Relaxed point defects in Hf3GeO8 (I-42m)

Each is one defect in a periodic cell, named by the atoms that it adds and removes. Nearby atoms may have rearranged, and its site needn't be the most stable one. Unless it was free, the lattice is the bulk crystal's, which may come from another functional.

One Hf vacancy (Ge8Hf23O64), relaxed in r2SCAN:
95
Lattice="-9.9678 0 0 0 -9.9678 0 14.9517 14.9517 10.4422" pbc="T T T"
Ge -7.544 -2.395 0.038
Ge -2.52 -2.562 0.1
O -1.77 1.087 0.772
O -6.688 -8.586 0.934
O -8.536 -6.206 0.867
O -1.601 -3.916 0.907
O -6.474 -3.512 0.891
O -3.654 -1.434 0.922
O 1.344 -1.294 0.942
O -3.462 -6.362 0.998
O -5.985 -5.962 1.627
O -1.135 -1.218 1.592
O -4.112 -3.992 1.719
O 0.844 -3.969 1.66
O -6.079 -0.956 1.664
O -4.182 0.969 1.667
O 0.563 0.93 1.87
Hf -2.592 -0.035 2.475
O -0.189 1.957 2.533
Hf 2.378 -5.022 2.566
Hf -5.088 -2.424 2.611
Hf 2.416 0.149 2.643
Hf -4.964 2.591 2.613
Hf -2.607 -4.883 2.718
Hf 0.052 -2.423 2.709
O -1.216 1.344 3.355
O -1.496 -3.43 3.531
O -3.453 -1.581 3.516
O 1.632 -1.521 3.545
O 3.62 1.477 3.549
O -3.353 3.375 3.52
O 3.488 -3.548 3.557
O 1.67 3.572 3.696
O -1.145 4.035 4.243
O -0.947 -1.125 4.293
O 4.026 -1.117 4.321
O -3.638 0.971 4.258
O 4.142 3.804 4.287
O -3.786 5.946 4.304
O 1.061 6.119 4.294
O 1.381 0.901 4.39
Ge 0.118 -0.023 5.191
Ge 5.118 0.004 5.175
Hf -2.352 2.52 5.176
Hf 2.554 2.507 5.159
Ge 5.054 4.944 5.249
Ge 0.04 4.957 5.17
Hf -2.421 7.473 5.227
Hf 2.567 7.457 5.229
O 6.159 -1.069 6.128
O -0.945 1.095 6.058
O 4.088 1.102 6.105
O 6.175 3.894 6.144
O -1.001 6.05 6.149
O 4.019 6.073 6.121
O 1.13 -1.098 6.192
O 1.086 3.913 6.174
O 3.541 3.497 6.84
O 1.603 1.535 6.913
O 6.608 1.525 6.878
O 8.535 3.455 6.861
O 1.577 6.477 6.897
O 6.545 6.493 6.921
O 8.534 8.458 6.859
O 3.515 8.44 6.953
Hf 5.022 2.437 7.77
Hf 10.021 2.458 7.824
Hf 2.437 4.887 7.789
Hf 7.477 4.9 7.792
Hf 9.999 7.422 7.836
Hf 2.475 9.938 7.813
Hf 7.514 9.917 7.765
Hf 5.003 7.402 7.874
O 5.887 4.045 8.724
O 3.884 5.927 8.733
O 5.979 9.02 8.713
O 3.999 10.912 8.72
O 8.978 10.94 8.738
O 10.874 4.039 8.786
O 8.871 5.991 8.78
O 10.97 8.985 8.81
O 11.186 6.504 9.512
O 8.525 8.538 9.495
O 11.324 11.42 9.537
O 6.333 11.501 9.518
O 13.472 13.412 9.51
O 8.45 13.572 9.486
O 6.178 6.499 9.604
O 13.636 8.465 9.715
Hf 5.057 10.046 10.342
Hf 14.764 4.938 10.404
Hf 9.838 5.012 10.432
Ge 12.385 7.433 10.426
Ge 7.36 7.548 10.416
Hf 9.924 9.996 10.43

One interstitial Li atom (Ge5Hf15LiO40, charge -1), loosely relaxed in r2SCAN:
61
Lattice="7.4758 2.4919 -5.2211 -2.4919 7.4758 -5.2211 7.4758 2.4919 5.2211" pbc="T T T"
O 3.945 8.949 -8.896
Hf 4.91 7.458 -7.906
Hf 7.492 9.932 -7.827
O 6.387 8.453 -6.962
O 3.458 6.499 -6.871
O 1.513 8.447 -6.881
O 8.706 8.743 -6.294
O 3.865 8.909 -6.262
O 6.024 6.078 -6.166
Hf 2.451 7.438 -5.261
Hf 7.44 7.463 -5.298
Ge 4.971 9.959 -5.323
Ge 4.974 4.991 -5.196
Ge 9.98 9.947 -5.24
O 6.051 8.883 -4.391
O 6.127 3.919 -4.345
O 8.866 6.034 -4.349
O -1.094 6.093 -4.308
O 3.964 6.149 -4.281
O 11.214 8.656 -4.13
O 3.451 8.475 -3.696
O 8.478 3.434 -3.603
O 3.55 3.642 -3.589
O 1.521 6.471 -3.576
O 6.526 6.523 -3.486
O 8.482 8.464 -3.53
Hf 4.952 2.466 -2.679
Hf 7.494 4.888 -2.674
Hf 4.876 7.502 -2.659
Hf 10.119 7.462 -2.679
Hf 7.51 10.12 -2.732
Hf 2.449 4.992 -2.547
Li 7.505 7.519 -2.232
O 8.966 5.994 -1.777
O 6.138 8.922 -1.811
O 0.987 3.901 -1.666
O 5.952 3.993 -1.743
O 10.993 3.977 -1.646
O 3.979 5.99 -1.63
O 3.795 8.669 -1.2
O 1.455 1.365 -1.014
O 3.571 3.541 -0.961
O 8.549 3.594 -1.01
O 11.357 6.449 -0.962
O 6.459 6.38 -0.9
O 8.57 8.463 -0.88
Hf 5.024 9.943 -0.117
Ge 2.494 2.46 -0.014
Hf 5.022 4.951 -0.002
Hf 9.976 5.027 -0.01
Ge 7.477 7.44 0.141
O 3.513 1.321 0.914
O 6.395 3.549 0.871
O 8.638 6.407 0.98
O 11.204 3.776 1.069
O 4.026 3.828 1.625
O 8.864 4.01 1.569
O 6.097 6.036 1.618
Hf 5.05 2.411 2.62
Hf 7.465 4.985 2.588
O 6.474 3.548 3.528

One interstitial Li atom (Ge12Hf36LiO96, charge +1), relaxed in r2SCAN:
145
Lattice="7.4758 7.4758 5.2211 7.4758 -7.4758 -5.2211 -4.9839 4.9839 -10.4422" pbc="T T T"
O 3.467 -1.508 -13.976
Hf 2.494 0.008 -13.045
O 4.002 -3.987 -12.091
O 0.996 -0.981 -12.092
O 4.002 0.987 -12.116
O 1.398 1.425 -11.382
O -1.425 3.574 -11.358
O 3.558 3.59 -11.384
O 3.586 -1.398 -11.334
O 6.383 1.404 -11.336
O 8.545 3.572 -11.348
Ge 2.496 -2.487 -10.42
Hf 4.982 0.004 -10.429
Ge 2.479 2.507 -10.444
Ge 7.469 2.49 -10.417
Hf -0.01 4.991 -10.432
Hf 9.955 4.982 -10.426
O 3.605 -3.544 -9.484
O 1.442 -1.377 -9.482
O 6.394 -1.422 -9.528
O 3.574 1.428 -9.531
O 8.526 1.378 -9.484
O 6.356 3.545 -9.485
O 1.4 3.586 -9.502
O 6 -4.032 -8.792
O 0.951 1.018 -8.792
O -1.002 4.008 -8.77
O 3.969 4.04 -8.789
O 8.964 3.99 -8.758
O 0.97 5.984 -8.769
O 5.974 5.964 -8.764
O 4.027 -0.952 -8.666
O 5.943 0.957 -8.665
Hf 4.996 -2.594 -7.843
Hf 2.385 0.01 -7.84
Hf 7.586 -0.004 -7.839
Hf -0.024 2.52 -7.827
Hf 9.982 2.506 -7.813
Hf 4.974 2.601 -7.843
Hf -2.494 5 -7.819
Hf 2.459 5.007 -7.829
Hf 7.483 4.997 -7.805
Hf -0.01 7.486 -7.82
Hf 4.978 7.474 -7.834
Li 4.988 0.002 -7.365
O 6.449 -1.46 -6.933
O 3.522 1.463 -6.933
O 8.464 1.523 -6.87
O 1.524 3.459 -6.895
O 6.504 3.475 -6.869
O -1.507 6.495 -6.881
O 3.483 6.483 -6.882
O 1.498 8.462 -6.872
O 6.481 8.451 -6.877
O 6.04 -3.878 -6.164
O 8.864 -1.05 -6.164
O 1.105 1.055 -6.163
O -1.064 3.887 -6.166
O 3.934 3.875 -6.162
O 1.094 6.05 -6.164
O 3.94 -1.045 -6.057
O 6.034 1.046 -6.055
O 11.045 1.088 -6.143
O 8.892 3.911 -6.129
O 6.078 6.051 -6.145
O 3.891 8.886 -6.146
Ge 4.982 -4.976 -5.207
Hf 2.508 -2.475 -5.198
Hf 7.48 -2.494 -5.225
Ge 9.963 0.009 -5.208
Hf 2.496 2.489 -5.227
Hf 7.465 2.477 -5.196
Ge 0.008 4.974 -5.225
Ge 4.999 4.969 -5.209
Hf 2.506 7.47 -5.227
Hf 7.459 7.479 -5.219
Ge 4.966 9.971 -5.209
Ge 4.988 -0.003 -5.011
O 6.061 -6.062 -4.279
O 3.903 -3.895 -4.272
O 8.875 -3.896 -4.297
O 1.093 -1.08 -4.267
O 11.047 -1.075 -4.283
O 8.882 1.083 -4.268
O 1.096 3.886 -4.303
O 6.072 3.891 -4.264
O 3.924 6.062 -4.288
O 6.039 8.881 -4.278
O 3.882 11.044 -4.268
O 6.105 -1.116 -4.212
O 3.875 1.111 -4.209
O 6.488 -3.491 -3.558
O 8.478 -1.505 -3.559
O 1.505 1.497 -3.554
O 3.489 3.482 -3.556
O 1.538 6.458 -3.573
O 3.51 -1.481 -3.522
O 6.471 1.481 -3.518
O 11.474 1.517 -3.542
O 8.465 3.481 -3.541
O 6.504 6.486 -3.539
O 3.461 8.456 -3.537
Hf 4.998 -2.508 -2.58
Hf 9.967 -2.484 -2.6
Hf 2.484 -0.002 -2.578
Hf 7.485 -0.021 -2.581
Hf 12.456 0.006 -2.602
Hf 0.022 2.469 -2.605
Hf 4.977 2.489 -2.577
Hf 9.961 2.492 -2.593
Hf 2.516 4.963 -2.606
Hf 7.469 4.97 -2.584
Hf 4.985 7.472 -2.614
O 10.953 -0.98 -1.654
O 8.98 0.995 -1.652
O 13.96 0.99 -1.658
O 0.972 4.015 -1.678
O 10.944 4.006 -1.651
O 3.997 5.973 -1.661
O 5.971 8.975 -1.664
O 5.961 -0.982 -1.644
O 3.986 0.99 -1.635
O 5.963 3.998 -1.648
O 8.983 5.964 -1.647
O 1.4 1.418 -0.929
O 6.389 1.418 -0.913
O 11.373 1.424 -0.922
O 3.563 3.579 -0.931
O 8.553 3.586 -0.923
O 6.4 6.386 -0.921
Hf 9.963 0.021 0.001
Ge 2.487 2.493 0.008
Ge 7.47 2.508 0.01
Hf 4.984 4.994 0.017
Ge 7.486 7.463 0.01
Hf 4.992 9.95 -0.004
O 8.559 1.439 0.946
O 6.4 8.544 0.934
O 3.559 1.419 0.951
O 6.394 3.588 0.952
O 3.993 4.007 1.684
O 8.994 4.015 1.685
O 5.968 5.975 1.688
Hf 7.473 4.98 2.623
O 8.447 6.49 3.571

One interstitial Li atom (Ge12Hf36LiO96, atomic moments summing to 0.9 μB), loosely relaxed in r2SCAN:
145
Lattice="7.4758 7.4758 5.2211 7.4758 -7.4758 -5.2211 -4.9839 4.9839 -10.4422" pbc="T T T"
O 3.48 -1.514 -13.985
Hf 2.54 0.025 -13.056
O 4.023 -3.958 -12.085
O 1.08 -0.958 -12.092
O -0.983 1.022 -12.126
O 4.017 0.995 -12.104
O 1.428 1.429 -11.383
O 6.378 1.384 -11.447
O -1.417 3.596 -11.37
O 3.592 3.564 -11.396
O 3.614 -1.4 -11.349
Ge 7.487 2.505 -10.65
Hf 0.011 0.019 -10.47
Ge -2.497 2.499 -10.451
Ge 2.51 -2.486 -10.439
Hf 4.995 0.007 -10.425
Ge 2.507 2.502 -10.446
Hf -4.976 4.989 -10.434
O 8.529 1.466 -9.599
O 6.442 3.548 -9.609
O 3.601 -3.552 -9.495
O 1.427 -1.405 -9.503
O 6.405 -1.394 -9.497
O -1.406 1.416 -9.528
O 3.597 1.435 -9.496
O 1.424 3.579 -9.515
O 5.979 -4.003 -8.771
O 4.015 -0.972 -8.757
O 0.987 0.985 -8.782
O -0.985 3.999 -8.775
O 4.004 4.003 -8.809
O 0.994 5.961 -8.772
O 5.964 5.968 -8.811
O 6.009 1.037 -8.722
O 8.943 3.972 -8.724
Li 7.443 2.494 -8.284
Hf 0.014 7.474 -7.854
Hf 4.951 -2.524 -7.834
Hf 2.443 -0.06 -7.843
Hf 7.445 -0.099 -7.802
Hf -0.026 2.469 -7.841
Hf 4.84 2.483 -7.79
Hf 10.051 2.52 -7.807
Hf -2.461 5.008 -7.823
Hf 2.497 4.965 -7.824
Hf 7.473 5.107 -7.8
Hf 4.994 7.462 -7.825
O 8.418 1.54 -6.992
O 6.5 3.456 -6.984
O 6.506 -6.476 -6.892
O 6.453 -1.552 -6.867
O 3.427 1.403 -6.871
O 1.455 3.471 -6.902
O -1.483 6.495 -6.883
O 3.498 6.467 -6.869
O 1.499 8.492 -6.919
O 6.081 -3.929 -6.152
O 8.844 -1.047 -6.172
O 1.038 1.065 -6.163
O 11.006 1.118 -6.169
O 3.839 3.764 -6.248
O 1.089 6.079 -6.16
O 6.196 6.111 -6.243
O 3.898 8.891 -6.162
O 3.894 -1.127 -6.142
O 6.049 1.066 -6.126
O -1.089 3.917 -6.144
O 8.898 3.9 -6.126
Hf 7.473 -2.508 -5.221
Ge 4.963 -0.025 -5.212
Ge 9.961 0 -5.237
Hf -2.482 2.495 -5.22
Hf 2.463 2.472 -5.245
Hf 7.471 2.484 -5.206
Ge 0.008 4.996 -5.228
Ge 4.98 4.982 -5.247
Hf 2.485 7.497 -5.206
O 3.914 -3.913 -4.297
O 8.901 -3.909 -4.291
O 6.052 -1.109 -4.285
O 11.039 -1.081 -4.308
O 3.886 1.066 -4.282
O 8.877 1.078 -4.309
O 6.143 3.83 -4.267
O 1.081 3.904 -4.298
O 3.891 11.049 -4.279
O 3.835 6.153 -4.207
O 6.504 -3.489 -3.56
O 8.463 -1.514 -3.569
O 11.473 1.506 -3.57
O 3.493 3.488 -3.591
O 1.467 6.495 -3.566
O 6.484 6.476 -3.586
O 3.479 8.507 -3.564
O 3.47 -1.512 -3.549
O 1.5 1.501 -3.546
O 6.494 1.464 -3.543
O 8.503 3.464 -3.549
Hf 2.518 4.996 -2.653
Hf 4.995 -2.485 -2.63
Hf 9.978 -2.495 -2.642
Hf 2.51 0.007 -2.61
Hf 7.481 -0.018 -2.609
Hf 12.492 0.017 -2.639
Hf 0.018 2.508 -2.603
Hf 4.995 2.493 -2.642
Hf 9.971 2.469 -2.608
Hf 7.456 4.948 -2.649
Hf 4.967 7.442 -2.649
O 1.006 -0.981 -1.668
O 5.972 -0.99 -1.669
O 10.995 -1.011 -1.704
O 4.007 0.997 -1.668
O 9 0.956 -1.678
O 0.999 4.019 -1.679
O 5.957 3.999 -1.679
O 10.953 3.966 -1.66
O 8.959 5.929 -1.669
O 5.929 8.984 -1.689
O 3.975 5.982 -1.645
O 11.395 1.39 -0.953
O 3.576 3.574 -0.96
O 6.374 6.392 -0.962
O 1.411 1.414 -0.921
O 6.407 1.398 -0.932
O 8.562 3.543 -0.935
Hf 4.997 -0.002 -0.004
Hf 9.993 -0.024 -0.021
Ge 2.512 2.495 -0.014
Ge 7.486 2.472 0.008
Ge 12.461 2.475 -0.009
Hf 4.986 4.979 -0.014
Hf 9.963 4.96 0.001
Ge 7.452 7.451 -0.007
O 3.58 1.414 0.936
O 8.567 1.397 0.942
O 13.525 1.388 0.948
O 6.4 3.566 0.918
O 8.542 6.374 0.925
O 6.38 8.543 0.927
O 4.005 3.994 1.638
O 5.975 5.97 1.638
O 8.995 3.985 1.67
Hf 7.5 5.002 2.583
O 6.108 6.11 4.209

One interstitial Na atom (Ge5Hf15NaO40, charge -1), loosely relaxed in r2SCAN:
61
Lattice="7.4758 2.4919 -5.2211 -2.4919 7.4758 -5.2211 7.4758 2.4919 5.2211" pbc="T T T"
O 3.933 8.936 -8.82
Hf 4.948 7.368 -7.986
Hf 7.474 9.946 -7.761
O 6.196 8.533 -6.87
O 3.479 6.556 -6.844
O 1.444 8.444 -6.838
O 8.536 8.742 -6.426
O 6.008 6.063 -6.178
O 3.723 9.012 -6.132
Hf 7.267 7.494 -5.32
Na 9.944 7.612 -5.259
Ge 4.985 9.953 -5.305
Ge 4.975 4.993 -5.159
Hf 2.478 7.519 -5.231
Ge 9.97 10.153 -5.211
O 6.084 3.91 -4.288
O -1.099 6.027 -4.305
O 8.832 5.979 -4.316
O 3.883 6.101 -4.272
O 6.037 8.894 -4.311
O 11.358 8.719 -4.127
O 1.433 6.53 -3.685
O 6.437 6.498 -3.562
O 3.468 8.427 -3.564
O 8.534 8.427 -3.625
O 8.438 3.434 -3.518
O 3.499 3.598 -3.501
O 11.479 6.408 -3.476
Hf 7.499 5.001 -2.668
Hf 2.388 5.076 -2.742
Hf 7.54 9.936 -2.691
Hf 4.941 2.487 -2.567
Hf 4.934 7.463 -2.541
Hf 10.033 7.484 -2.496
O 1.061 3.909 -1.664
O 6.009 4.024 -1.692
O 9 5.951 -1.694
O 6.086 8.945 -1.7
O 11.02 3.968 -1.576
O 3.916 5.939 -1.645
O 3.748 8.692 -1.058
O 8.604 8.518 -0.996
O 1.412 1.36 -0.923
O 8.581 3.605 -0.919
O 6.412 6.383 -0.945
O 11.331 6.46 -0.883
O 3.683 3.462 -0.829
Ge 2.501 2.406 0.029
Ge 7.486 7.496 -0.042
Hf 5.014 9.968 -0.015
Hf 5.167 4.931 0.071
Hf 9.977 5.018 0.058
O 8.646 6.481 0.887
O 3.543 1.375 1.026
O 6.434 3.517 0.963
O 11.3 3.791 1.097
O 6.207 5.963 1.641
O 8.961 3.985 1.663
Hf 5.033 2.439 2.641
Hf 7.546 4.921 2.672
O 6.461 3.543 3.593

One interstitial Na atom (Ge5Hf15NaO40, atomic moments summing to 0.9 μB), loosely relaxed in r2SCAN:
61
Lattice="7.4758 2.4919 -5.2211 -2.4919 7.4758 -5.2211 7.4758 2.4919 5.2211" pbc="T T T"
O 3.958 8.99 -8.793
Hf 4.95 7.425 -7.949
Hf 7.481 9.962 -7.76
O 3.487 6.532 -6.857
O 1.47 8.426 -6.858
O 6.34 8.474 -6.903
O 6.036 6.059 -6.169
O 8.651 8.913 -6.234
O 3.806 8.953 -6.146
Hf 7.293 7.495 -5.273
Ge 4.984 4.986 -5.189
Hf 2.491 7.504 -5.22
Na 9.96 7.529 -5.226
Ge 9.966 10.086 -5.221
O 6.093 3.924 -4.291
O 8.807 5.95 -4.323
O -1.112 6.033 -4.307
O 3.879 6.071 -4.279
O 6.053 8.904 -4.303
O 11.289 8.901 -4.254
O 8.833 11.147 -4.193
O 1.453 6.511 -3.621
O 6.436 6.505 -3.557
O 3.474 8.448 -3.556
O 8.535 8.407 -3.583
O 8.468 3.442 -3.54
O 3.504 3.521 -3.544
O 11.448 6.503 -3.517
Hf 2.452 5.024 -2.764
Hf 7.489 4.985 -2.679
Hf 7.51 9.929 -2.67
Hf 4.958 2.479 -2.56
Hf 4.935 7.462 -2.551
Hf 9.989 7.475 -2.449
O 1.04 4.01 -1.665
O 6.003 4.013 -1.683
O 3.925 5.923 -1.651
O 8.972 5.941 -1.668
O 6.024 8.955 -1.694
O 10.991 4.016 -1.622
O 1.409 1.367 -0.953
O 8.586 8.522 -0.956
O 3.653 8.647 -1.009
O 3.66 3.448 -0.866
O 8.579 3.57 -0.928
O 6.403 6.393 -0.945
O 11.342 6.439 -0.904
Ge 2.494 2.385 0.02
Ge 7.469 2.489 -0.045
Hf 5.155 4.97 0.034
Hf 9.969 4.983 0.03
Ge 7.474 7.485 -0.012
Hf 4.998 9.964 -0.011
O 8.615 6.442 0.909
O 3.573 1.382 1.003
O 6.408 3.54 0.953
O 8.971 3.994 1.668
O 6.121 5.958 1.657
Hf 5.005 2.491 2.609
Hf 7.538 4.965 2.667
O 6.473 3.524 3.568

One interstitial Na atom (Ge12Hf36NaO96, charge +1), relaxed in r2SCAN:
145
Lattice="7.4758 7.4758 5.2211 7.4758 -7.4758 -5.2211 -4.9839 4.9839 -10.4422" pbc="T T T"
O 3.509 -1.495 -13.987
Hf 2.47 -0.003 -13.073
O 4 -3.987 -12.122
O 0.984 -0.978 -12.107
O -0.987 0.987 -12.106
O 3.969 0.981 -12.106
O 3.565 -1.419 -11.367
O 1.407 1.411 -11.367
O -1.409 3.573 -11.378
O 3.585 3.577 -11.357
O 6.311 1.55 -11.332
Hf 0.005 0.001 -10.437
Hf 4.823 0.001 -10.435
Ge -2.482 2.51 -10.423
Ge 2.48 2.506 -10.446
Ge 7.475 2.615 -10.437
O 3.586 -3.571 -9.513
O 6.309 -1.551 -9.545
O 1.407 -1.408 -9.502
O -1.4 1.421 -9.504
O 3.569 1.424 -9.505
O 8.644 1.554 -9.543
O 1.4 3.561 -9.495
O 6.398 3.631 -9.462
O 5.969 -4.041 -8.774
O 3.97 -0.978 -8.763
O 6.029 0.928 -8.767
O 0.984 0.979 -8.763
O -1 4.013 -8.785
O 4.003 3.992 -8.75
O 8.986 4.05 -8.764
O 1.003 5.936 -8.791
O 5.979 5.993 -8.771
Hf 0.001 7.478 -8.018
Hf 4.991 -2.511 -7.86
Hf 9.966 2.514 -7.864
Hf 2.467 -0.004 -7.792
Hf -0.013 2.491 -7.845
Hf 5.001 2.473 -7.846
Hf -2.474 5.004 -7.81
Hf 2.491 4.962 -7.788
Hf 7.46 4.987 -7.808
Hf 4.999 7.491 -7.849
Hf 7.477 0.003 -7.633
O 6.495 -6.472 -6.887
O 3.473 -3.467 -6.899
O 6.464 -1.527 -6.854
O 3.509 1.495 -6.888
O 8.481 1.542 -6.857
O 1.51 3.426 -6.887
O 6.477 3.463 -6.87
O 3.509 6.496 -6.885
O -1.45 6.55 -6.887
O 1.452 8.403 -6.888
O 6.063 -3.897 -6.154
O 11.047 1.084 -6.152
O -1.078 3.846 -6.195
O 8.874 3.918 -6.153
O 3.88 -1.076 -6.144
O 8.851 -1.041 -6.126
O 1.099 1.046 -6.144
O 6.095 1.047 -6.132
O 3.89 3.901 -6.148
O 1.168 5.924 -6.11
O 6.078 6.054 -6.149
O 3.911 8.898 -6.144
Hf 7.484 -7.448 -5.218
Ge 4.98 -4.972 -5.22
Hf 7.463 -2.501 -5.19
Ge 4.973 -0.016 -5.207
Ge 9.97 0.019 -5.197
Hf 2.505 2.461 -5.215
Hf 7.482 2.506 -5.19
Ge -0.001 4.862 -5.219
Ge 4.994 4.965 -5.231
Ge 9.954 4.973 -5.203
Na 0.002 7.475 -5.216
Hf 2.652 7.477 -5.218
O 6.082 -6.034 -4.285
O 8.864 -3.907 -4.285
O 6.058 -1.08 -4.263
O 11.047 -1.071 -4.283
O 3.912 1.089 -4.284
O 8.88 1.087 -4.264
O 6.067 3.902 -4.278
O 3.909 6.053 -4.29
O 3.891 11.053 -4.285
O 1.08 3.843 -4.249
O 3.471 -1.507 -3.55
O 11.463 1.504 -3.554
O 3.47 3.489 -3.552
O 8.475 3.49 -3.55
O 6.474 -3.473 -3.547
O 8.46 -1.509 -3.525
O 1.506 1.479 -3.548
O 6.488 1.518 -3.54
O 6.488 6.489 -3.549
O 1.45 6.55 -3.545
O 3.508 8.458 -3.549
Hf 4.975 -2.486 -2.602
Hf 9.972 -2.47 -2.564
Hf 2.483 -0.016 -2.602
Hf 7.473 0.009 -2.608
Hf 12.477 0.01 -2.618
Hf 0.015 2.493 -2.603
Hf 4.97 2.491 -2.604
Hf 9.973 2.488 -2.595
Hf 2.468 4.993 -2.629
Hf 7.466 4.978 -2.606
Hf 5.002 7.466 -2.588
O 5.981 -0.997 -1.652
O 10.951 -0.938 -1.664
O 3.992 0.976 -1.672
O 8.965 1 -1.651
O 0.985 4.019 -1.658
O 5.956 4.002 -1.671
O 3.962 5.976 -1.672
O 8.962 5.961 -1.656
O 5.977 8.963 -1.664
O 13.538 -1.35 -0.964
O 1.411 1.416 -0.93
O 6.385 1.407 -0.938
O 11.37 1.431 -0.929
O 3.562 3.578 -0.948
O 8.545 3.576 -0.93
O 6.373 6.394 -0.934
Hf 4.991 -0.011 -0.017
Hf 9.956 0.027 0.014
Ge 2.48 2.511 -0.005
Ge 7.478 2.478 -0.01
Hf 4.96 4.998 -0.02
Hf 9.957 4.982 0.003
Ge 7.472 7.459 0.007
Hf 4.971 9.945 -0.006
O 3.601 1.447 0.918
O 8.556 1.412 0.941
O 6.355 3.537 0.918
O 11.363 3.578 0.937
O 8.538 6.371 0.946
O 6.38 8.529 0.934
O 3.966 4.023 1.641
O 8.953 3.994 1.677
O 5.958 5.943 1.67
Hf 7.454 4.974 2.625
O 8.455 6.477 3.561

One interstitial B atom (BGe5Hf15O40, charge +3), loosely relaxed in r2SCAN:
61
Lattice="7.4758 2.4919 -5.2211 -2.4919 7.4758 -5.2211 7.4758 2.4919 5.2211" pbc="T T T"
O 3.983 9.014 -8.79
Hf 5.051 7.561 -7.904
Hf 7.606 10.003 -7.902
O 6.447 8.619 -6.96
O 3.633 6.627 -6.759
O 1.473 8.409 -6.818
O 6.101 6.088 -6.164
O 8.848 8.94 -6.185
O 3.875 8.974 -6.122
Hf 7.413 7.57 -5.501
Ge 5.042 4.992 -5.207
Hf 2.544 7.503 -5.172
Ge 9.985 9.934 -5.228
O 8.733 6.132 -4.535
O -1.051 6.031 -4.326
O 6.142 8.907 -4.339
O 6.123 3.962 -4.214
O 4.069 6.084 -4.169
O 10.975 8.869 -4.169
O 8.856 10.909 -4.216
O 3.528 3.417 -3.558
O 8.515 3.455 -3.572
O 1.589 6.467 -3.578
O 6.723 6.529 -3.457
O 11.455 6.457 -3.529
O 8.442 8.197 -3.487
O 3.521 8.469 -3.522
B 8.143 6.786 -3.3
Hf 2.555 4.931 -2.632
Hf 7.458 9.93 -2.584
Hf 4.938 2.378 -2.541
Hf 7.327 4.652 -2.505
Hf 4.961 7.414 -2.543
Hf 10.267 7.64 -2.45
O 8.767 6.165 -2.153
O 0.908 4.078 -1.877
O 5.961 8.956 -1.683
O 5.8 3.927 -1.571
O 10.928 4.061 -1.618
O 3.924 5.991 -1.555
O 1.397 1.389 -0.95
O 3.465 3.571 -0.933
O 8.432 3.727 -0.909
O 6.346 6.354 -0.936
O 11.278 6.513 -0.891
O 3.579 8.531 -0.924
O 8.627 8.532 -0.947
Ge 7.494 7.439 -0.063
Ge 2.46 2.455 0.006
Hf 5.005 9.956 -0.007
Ge 7.471 2.52 0.06
Hf 10.011 4.898 0.107
Hf 4.939 4.969 0.051
O 8.601 6.314 0.766
O 3.564 1.418 0.979
O 6.398 3.579 1.03
O 8.985 3.959 1.698
O 5.935 5.969 1.669
Hf 5.018 2.475 2.627
Hf 7.434 4.946 2.591
O 6.412 3.516 3.648

One interstitial B atom (BGe5Hf15O40, charge +1), loosely relaxed in r2SCAN:
61
Lattice="7.4758 2.4919 -5.2211 -2.4919 7.4758 -5.2211 7.4758 2.4919 5.2211" pbc="T T T"
O 3.809 8.852 -8.921
Hf 4.981 7.579 -7.799
Hf 7.477 10.03 -7.832
O 1.563 8.455 -6.865
O 6.567 8.454 -6.917
O 5.985 6.049 -6.214
O 3.989 8.888 -6.222
O 8.96 8.373 -5.965
Hf 7.367 7.303 -5.268
Ge 4.945 4.973 -5.19
Hf 2.523 7.453 -5.233
Ge 5.035 9.954 -5.221
Ge 9.954 10.655 -5.172
B 9.579 8.803 -4.779
O 10.798 8.271 -4.365
O 6.064 3.882 -4.319
O 8.852 5.99 -4.265
O -1.106 6.098 -4.284
O 3.986 6.198 -4.334
O 6.124 8.87 -4.304
O 6.504 6.467 -3.553
O 3.543 8.487 -3.63
O 8.623 8.592 -3.632
O 8.42 3.442 -3.515
O 3.468 3.727 -3.543
O 1.527 6.501 -3.457
Hf 4.882 2.562 -2.602
Hf 7.469 4.982 -2.595
Hf 4.991 7.445 -2.627
Hf 10.094 7.388 -2.557
Hf 7.48 10.058 -2.601
Hf 2.388 4.997 -2.466
O 0.934 3.787 -1.671
O 5.975 3.986 -1.689
O 8.988 5.921 -1.669
O 4.001 5.973 -1.676
O 6.098 8.921 -1.685
O 10.954 9.012 -1.742
O 11.182 3.816 -1.478
O 3.764 8.724 -1.051
O 6.386 6.372 -0.966
O 1.569 1.276 -0.883
O 3.586 3.491 -0.941
O 8.62 3.566 -0.928
O 11.31 6.432 -0.916
O 8.625 8.513 -0.919
Hf 0.104 0.074 -0.059
Ge 7.406 7.53 -0.067
Hf 4.964 4.93 -0.039
Ge 2.526 2.46 0.067
Hf 9.829 5.124 0.093
O 6.412 3.575 0.892
O 8.414 6.417 0.942
O 3.545 1.328 1.021
O 11.218 3.975 1.1
O 5.779 6.028 1.601
O 4.024 3.778 1.716
O 8.887 4.023 1.695
Hf 7.314 5.042 2.477
Hf 5.1 2.424 2.613
O 6.525 3.552 3.534
